Relaxed structures: P63/mmc ZrNi3(0001) on Fm-3m Cu(111)

3 cells of ZrNi3(0001) on 13 of Cu(111), with [1-100] along [3-41]; the film is strained by +0.1% and +0.1% in the plane and +0.0% along its normal. The learned potential PET-MAD placed the film on the substrate, for up to three pairs of terminations. DFT then relaxed up to 6 Å on each side of the interface, with the rest of the substrate held and the rest of the film rigid, and the same atoms of each slab alone.

The interface (78 Cu, 54 Ni and 18 Zr atoms), relaxed in r2SCAN+rVV10:
150
Lattice="-2.5239 8.7432 0 -6.3098 -6.5574 0 0 0 36" pbc="T T F"
Cu -6.309 -3.648 6.507
Cu -3.785 -3.648 6.507
Cu -7.571 -1.462 6.507
Cu -5.047 -1.462 6.507
Cu -2.523 -1.462 6.507
Cu -6.309 0.724 6.507
Cu -3.785 0.724 6.507
Cu -1.261 0.724 6.507
Cu -7.571 2.909 6.507
Cu -5.047 2.909 6.507
Cu -2.523 2.909 6.507
Cu -3.785 5.095 6.507
Cu -2.523 7.281 6.507
Cu -6.31 -5.106 8.534
Cu -5.048 -2.92 8.534
Cu -6.31 -0.734 8.534
Cu -3.786 -0.734 8.534
Cu -1.262 -0.734 8.534
Cu -7.572 1.452 8.534
Cu -5.048 1.452 8.534
Cu -2.524 1.452 8.534
Cu -6.31 3.638 8.534
Cu -3.786 3.638 8.534
Cu -1.262 3.638 8.534
Cu -5.048 5.823 8.534
Cu -2.524 5.823 8.534
Cu -5.043 -4.369 10.567
Cu -6.305 -2.184 10.567
Cu -3.781 -2.184 10.567
Cu -7.567 0.002 10.567
Cu -5.043 0.002 10.567
Cu -2.519 0.002 10.567
Cu -8.829 2.188 10.567
Cu -6.305 2.188 10.567
Cu -3.781 2.188 10.567
Cu -1.257 2.188 10.567
Cu -5.043 4.374 10.567
Cu -2.519 4.374 10.567
Cu -3.781 6.559 10.567
Cu -3.786 -3.653 12.603
Cu -6.316 -3.636 12.605
Cu -2.547 -1.456 12.611
Cu -7.575 -1.432 12.612
Cu -5.064 -1.447 12.627
Cu -6.308 0.74 12.631
Cu -3.791 0.728 12.628
Cu -1.269 0.735 12.608
Cu -7.578 2.921 12.61
Cu -5.044 2.91 12.61
Cu -2.524 2.939 12.604
Cu -3.794 5.107 12.623
Cu -2.549 7.295 12.601
Cu -6.32 -5.08 14.65
Cu -5.02 -2.925 14.629
Cu -1.323 -0.704 14.644
Cu -7.625 1.458 14.629
Cu -2.526 1.534 14.626
Cu -6.297 3.621 14.649
Cu -1.241 3.708 14.645
Cu -6.325 -0.68 14.704
Cu -3.821 -0.725 14.699
Cu -5.027 1.47 14.698
Cu -3.786 3.666 14.663
Cu -5.066 5.841 14.663
Cu -2.542 5.866 14.659
Cu -2.598 0.196 16.642
Cu -4.983 -4.449 16.683
Cu -6.131 -2.189 16.655
Cu -0.122 0.003 16.67
Cu -6.42 2.065 16.655
Cu -1.208 2.312 16.675
Cu -5.037 4.378 16.709
Cu -2.512 4.42 16.706
Cu -3.824 6.581 16.708
Cu -3.716 -2.171 16.805
Cu -7.622 -0.039 16.802
Cu -5.051 0.026 16.811
Cu -3.82 2.288 16.804
Ni -5.368 -3.925 18.926
Ni -4.706 -1.367 18.881
Ni -6.458 0.448 18.885
Ni -4.019 1.062 18.886
Ni -1.466 1.78 18.937
Ni -8.357 2.314 18.919
Ni -3.427 3.728 18.862
Ni -5.211 5.532 18.872
Ni -2.755 6.187 18.868
Zr -7.219 -2.137 19.023
Zr -2.085 -0.724 19.022
Zr -5.879 3.011 19.027
Ni -6.726 -3.699 21.042
Zr -4.221 -2.859 21.029
Ni -6.041 -0.957 21.018
Ni -3.69 -0.299 21.02
Ni -0.977 0.483 21.038
Zr -7.995 0.781 21.024
Ni -5.441 1.402 21.022
Zr -2.96 2.228 21.031
Ni -7.471 3.37 21.041
Ni -4.77 4.146 21.03
Ni -2.436 4.808 21.031
Ni -4.179 6.496 21.03
Ni -4.666 -1.307 23.148
Ni -6.429 0.39 23.149
Ni -5.339 -4.032 23.155
Zr -7.158 -2.136 23.166
Zr -2.11 -0.682 23.166
Ni -4.077 1.063 23.15
Ni -1.383 1.844 23.155
Ni -8.447 2.334 23.153
Zr -5.894 2.963 23.166
Ni -3.403 3.792 23.15
Ni -5.17 5.49 23.151
Ni -2.813 6.168 23.15
Ni -6.706 -3.701 25.274
Zr -4.212 -2.866 25.287
Ni -6.029 -0.965 25.274
Ni -3.69 -0.29 25.274
Ni -0.981 0.492 25.274
Zr -7.998 0.777 25.287
Ni -5.444 1.399 25.274
Zr -2.95 2.235 25.287
Ni -7.475 3.353 25.274
Ni -4.767 4.135 25.274
Ni -2.428 4.81 25.274
Ni -4.182 6.5 25.274
Ni -5.326 -4.022 27.41
Zr -7.157 -2.138 27.393
Ni -4.657 -1.323 27.411
Zr -2.109 -0.68 27.393
Ni -6.441 0.391 27.412
Ni -4.064 1.078 27.41
Ni -1.393 1.849 27.412
Ni -8.443 2.32 27.411
Zr -5.895 2.963 27.393
Ni -3.396 3.777 27.411
Ni -5.179 5.492 27.412
Ni -2.802 6.178 27.41
Ni -6.731 -3.61 29.469
Zr -4.212 -2.866 29.513
Ni -6.091 -1.032 29.468
Ni -3.601 -0.31 29.466
Ni -1.043 0.426 29.468
Zr -7.998 0.777 29.513
Ni -5.469 1.49 29.469
Zr -2.95 2.234 29.513
Ni -7.387 3.333 29.466
Ni -4.829 4.069 29.468
Ni -2.339 4.79 29.466
Ni -4.207 6.59 29.469

The strained slab of P63/mmc ZrNi3(0001) alone (54 Ni and 18 Zr atoms), relaxed in r2SCAN+rVV10:
72
Lattice="-2.5239 8.7432 0 -6.3098 -6.5574 0 0 0 24" pbc="T T F"
Zr -7.159 -2.139 6.725
Zr -2.111 -0.681 6.725
Zr -5.897 2.962 6.725
Ni -5.254 -3.946 6.755
Ni -4.631 -1.428 6.755
Ni -6.552 0.418 6.759
Ni -3.992 1.154 6.755
Ni -1.504 1.875 6.759
Ni -8.418 2.215 6.755
Ni -3.369 3.672 6.755
Ni -5.29 5.518 6.759
Ni -2.73 6.255 6.755
Ni -6.715 -3.685 8.803
Zr -4.219 -2.866 8.844
Ni -6.045 -0.978 8.803
Ni -3.678 -0.293 8.802
Ni -0.997 0.479 8.803
Zr -8.005 0.777 8.844
Ni -5.453 1.416 8.803
Zr -2.957 2.234 8.844
Ni -7.464 3.35 8.802
Ni -4.783 4.122 8.803
Ni -2.416 4.807 8.802
Ni -4.191 6.516 8.803
Ni -5.345 -4.038 10.945
Zr -7.16 -2.138 10.922
Ni -4.668 -1.303 10.945
Zr -2.112 -0.681 10.922
Ni -6.427 0.387 10.944
Ni -4.083 1.062 10.945
Ni -1.379 1.844 10.944
Ni -8.454 2.34 10.945
Zr -5.898 2.962 10.922
Ni -3.406 3.797 10.945
Ni -5.165 5.487 10.944
Ni -2.821 6.162 10.945
Ni -6.711 -3.701 13.054
Zr -4.218 -2.866 13.067
Ni -6.034 -0.965 13.055
Ni -3.695 -0.29 13.054
Ni -0.986 0.492 13.055
Zr -8.003 0.777 13.067
Ni -5.449 1.399 13.054
Zr -2.956 2.234 13.067
Ni -7.481 3.353 13.054
Ni -4.772 4.135 13.055
Ni -2.433 4.81 13.054
Ni -4.187 6.499 13.054
Ni -5.331 -4.022 15.19
Zr -7.162 -2.138 15.173
Ni -4.663 -1.323 15.191
Zr -2.114 -0.681 15.173
Ni -6.447 0.391 15.192
Ni -4.069 1.078 15.19
Ni -1.399 1.848 15.192
Ni -8.449 2.32 15.191
Zr -5.9 2.962 15.173
Ni -3.401 3.777 15.191
Ni -5.185 5.491 15.192
Ni -2.807 6.178 15.19
Ni -6.736 -3.611 17.249
Ni -6.096 -1.032 17.249
Ni -3.607 -0.31 17.247
Ni -1.049 0.425 17.249
Ni -5.474 1.49 17.249
Ni -7.393 3.333 17.247
Ni -4.835 4.068 17.249
Ni -2.345 4.79 17.247
Ni -4.212 6.59 17.249
Zr -4.217 -2.867 17.293
Zr -8.003 0.776 17.293
Zr -2.955 2.234 17.293
